Relaxed crystal structures

Tb3Fe2Ni7 (R-3m), relaxed in r2SCAN:
{"group": "R-3m", "cell": {"a": 5.006, "c": 24.033}, "sites": [["Tb", "3a", 0, 0, 0], ["Tb", "6c", 0, 0, 0.1395], ["Fe", "6c", 0, 0, 0.3322], ["Ni", "3b", 0, 0, 0.5], ["Ni", "18h", 0.1653, 0.8347, 0.4141]]}
